Relaxed structures from a DFT study of these cases:
- Ti on Ga's site with added H near the interface of amorphous HfO2 on amorphous InGa3Zn2O8
- Ti on Ga's site near the interface of amorphous HfO2 on amorphous InGa3Zn2O8

They can include metastable forms and reference structures, such as a clean host or a free molecule. Learned potentials proposed many of the starting structures, and made any amorphous part.

A periodic cell (Ga30Hf40In10O160Zn20), relaxed in r2SCAN:
260
Lattice="11 0 0 0 11 0 0 0 25.96" pbc="T T T"
O 6.259 8.388 0.007
Ga 0.858 4.883 0.137
O 0.641 1.426 0.506
Ga 1.805 9.392 0.567
O 4.358 10.946 0.656
O 4.512 5.729 0.763
O 10.276 5.854 0.927
O 0.44 8.158 0.858
O 3.419 8.45 0.911
Zn 4.842 1.842 0.956
In 9.734 2.434 1.092
O 7.729 9.942 1.303
O 1.827 5.598 1.603
Zn 7.323 0.828 1.725
O 7.2 5.835 1.706
Zn 7.104 7.951 1.765
In 9.813 9.789 1.835
Zn 5.711 4.559 2.033
O 1.07 10.395 1.969
O 3.227 1.985 2.134
O 6.227 2.619 2.145
Ga 4.543 9.771 2.105
Ga 1.452 1.314 2.218
Zn 2.687 3.865 2.3
Ga 0.473 6.808 2.256
O 9.042 7.762 2.359
O 9.373 0.85 2.477
O 8.895 3.684 2.543
Ga 8.911 5.564 2.55
In 3.461 6.807 2.452
O 0.823 3.145 2.574
O 5.284 8.082 2.825
O 5.816 0.058 2.994
O 1.686 7.862 3.171
O 4.128 4.798 3.304
O 3.379 10.177 3.485
Zn 7.528 2.876 3.642
O 10.608 5.785 3.551
Zn 4.109 1.038 3.714
Ga 1.529 9.675 3.734
O 10.304 9.638 4.009
O 1.191 0.742 4.098
Ga 0.345 4.16 4.063
O 8.179 6.019 4.299
In 10.09 0.795 4.519
In 9.073 7.922 4.504
Ga 6.76 10.624 4.492
O 3.608 6.937 4.725
Ga 5.495 7.828 4.696
O 7.12 8.856 4.716
O 8.024 0.961 4.957
O 10.316 2.96 5.04
O 6.573 3.568 5.12
O 1.793 4.705 5.127
Ga 3.627 5.063 5.102
O 3.647 2.053 5.231
Ga 7.272 5.167 5.61
O 1.659 9.32 5.592
O 5.864 6.336 5.716
O 5.838 0.236 5.965
In 1.934 1.197 6.045
Ga 2.807 7.998 6.016
Zn 5.031 2.888 6.235
O 4.594 8.666 6.302
O 9.814 7.807 6.435
O 10.832 0.313 6.57
Zn 0.027 9.281 6.647
Ga 7.439 1.068 6.789
Ga 10.429 3.285 6.842
O 3.942 4.531 6.886
Zn 1.651 5.224 7.096
Ga 4.742 10.331 7.116
O 1.135 2.675 7.306
O 10.747 5.016 7.305
O 8.113 5.126 7.273
Zn 5.59 7.199 7.41
O 3.039 10.987 7.398
O 2.121 7.13 7.474
O 9.086 2.239 7.597
O 6.311 2.302 7.584
Ga 9.486 6.401 7.571
O 8.297 10.686 7.76
Ga 9.914 0.516 8.232
O 7.261 7.623 8.26
O 0.37 9.743 8.625
O 5.763 10.39 8.613
In 7.696 3.562 8.702
Ga 4.215 4.618 8.9
O 4.531 6.592 8.889
Ga 7.405 9.362 8.866
Ga 2.18 10.265 8.887
Zn 1.786 2.598 9.047
Zn 5.463 1.452 9.213
O 3.808 2.779 9.158
O 10.094 6.895 9.248
Ga 2.718 7.209 9.31
O 3.417 9.036 9.45
O 6.039 4.577 9.612
O 2.457 5.314 9.577
O 1.933 0.696 9.961
O 9.914 0.951 10.044
Ga 10.669 8.601 9.978
O 7.171 1.98 10.096
In 6.357 6.638 10.136
O 8.912 9.326 10.137
O 8.871 4.112 10.454
O 1.308 7.763 10.544
O 6.396 8.822 10.529
Ga 9.559 5.833 10.686
Ga 4.771 9.766 10.651
O 4.795 0.589 10.799
O 1.17 3.05 10.797
Ga 8.309 0.866 11.021
Zn 0.487 0.373 11.152
In 3.306 1.927 11.223
O 8.149 6.817 11.241
Ga 1.863 4.765 11.341
Zn 7.247 3.438 11.558
O 3.542 3.951 11.725
O 10.994 5.245 11.677
Ga 7.938 8.759 11.705
O 5.141 6.605 11.849
O 0.082 9.537 11.848
In 10.29 3.089 12.03
O 7.699 10.64 12.245
O 4.366 9.207 12.344
O 8.363 2.056 12.502
Ga 4.755 5.004 12.511
Ga 1.139 7.979 12.453
O 10.975 1.222 12.829
O 2.113 6.278 12.8
O 2.81 0.875 12.942
O 6.248 4.056 12.994
Zn 5.665 7.996 13.156
O 1.261 3.647 13.376
O 10.579 7.344 13.374
O 7.562 8.23 13.413
Zn 10.365 10.338 13.467
Zn 3.435 10.151 13.624
O 9.693 4.165 13.809
Hf 0.26 5.466 13.854
Hf 7.425 0.771 14.086
Hf 1.554 1.867 14.116
O 2.066 8.561 14.07
O 4.307 5.209 14.363
Zn 8.917 7.404 14.507
O 5.73 1.984 14.72
Hf 3.175 6.886 14.69
O 8.923 10.634 14.747
Hf 5.735 3.979 15.041
O 4.913 7.912 14.957
O 0.526 10.753 15.052
O 8.477 2.102 15.343
O 6.119 10.576 15.257
O 1.67 5.631 15.359
O 3.04 2.392 15.5
O 3.296 10.526 15.518
O 7.329 5.026 15.601
O 10.084 5.916 15.61
O 0.412 2.139 15.789
Hf 9.135 4.057 15.803
Hf 9.941 0.81 16.112
Hf 4.601 0.933 16.105
Hf 1.567 9.42 16.144
O 7.963 7.829 16.156
Hf 6.179 8.818 16.389
O 2.705 7.633 16.6
O 10.995 8.075 16.708
O 5.409 3.935 17.04
Hf 1.839 2.957 17.147
O 10.964 4.087 17.057
Hf 0.687 6.17 17.062
O 5.489 7.161 17.548
O 10.126 10.351 17.511
O 5.956 1.188 17.6
O 8.453 4.248 17.732
Hf 9.139 8.462 17.733
Hf 6.857 5.597 17.794
O 3.501 1.839 17.889
O 9.524 1.804 17.893
O 4.946 9.695 17.889
O 7.497 9.67 17.876
O 2.154 10.066 17.893
O 2.189 4.794 18.017
Hf 3.698 8.059 18.415
O 1.055 1.77 18.581
O 8.245 6.82 18.691
Hf 5.279 2.817 18.79
Hf 10.07 3.621 18.902
O 10.768 5.74 18.912
O 1.67 7.493 18.992
Hf 6.407 10.907 19.18
Hf 10.073 0.393 19.259
Hf 2.676 0.474 19.311
O 6.101 4.737 19.431
O 10.141 8.409 19.543
O 3.853 6.43 19.657
O 6.921 2.078 19.786
Hf 1.791 5.598 19.911
O 4.633 0.913 19.988
O 3.276 9.399 20.084
O 8.35 10.782 20.1
O 0.781 10.762 20.186
O 8.884 4.508 20.289
O 4.182 3.426 20.421
O 0.739 3.885 20.353
Hf 9.467 6.49 20.445
O 9.876 2.055 20.466
Hf 0.975 8.747 20.492
O 6.125 9.717 20.897
O 2.369 1.566 21.148
Hf 4.751 5.311 21.16
Hf 7.604 3.25 21.26
O 0.411 6.778 21.279
O 8.049 7.667 21.323
Hf 0.574 2.267 21.538
O 2.672 5.59 21.74
Hf 8.069 9.618 21.788
Hf 4.372 9.034 21.858
O 10.235 9.452 21.921
Hf 4.221 1.992 21.979
O 6.643 4.897 21.985
O 5.279 7.164 22.022
O 2.286 8.438 22.139
O 6.234 2.135 22.498
O 9.136 5.723 22.516
O 4.251 10.951 22.528
O 8.724 2.779 22.902
O 4.241 3.954 22.889
Hf 7.225 6.673 22.953
Hf 1.645 6.766 23.06
O 0.536 3.44 23.156
O 0.41 0.928 23.27
O 7.118 8.724 23.455
O 8.63 10.762 23.465
Hf 10.62 10.145 23.712
Hf 9.698 4.323 23.818
O 3.19 1.721 24.035
O 0.37 8.229 23.985
O 4.23 8.909 24.03
Hf 7.131 2.198 24.384
O 3.093 6.322 24.416
O 0.298 5.796 24.479
O 5.78 5.942 24.482
Hf 3.951 10.859 24.56
O 6.091 0.321 24.687
Hf 1.297 2.129 24.712
Hf 4.153 4.458 24.763
O 8.416 6.723 24.763
O 8.048 3.965 24.99
O 1.932 10.399 25.012
Hf 7.483 9.923 25.129
O 5.457 3.005 25.395
Hf 4.613 7.443 25.362
Hf 10.184 7.37 25.373
O 10.68 3.499 25.531
O 2.348 3.802 25.545
O 9.58 9.426 25.46
Zn 7.24 5.499 25.797
O 8.221 1.319 25.899
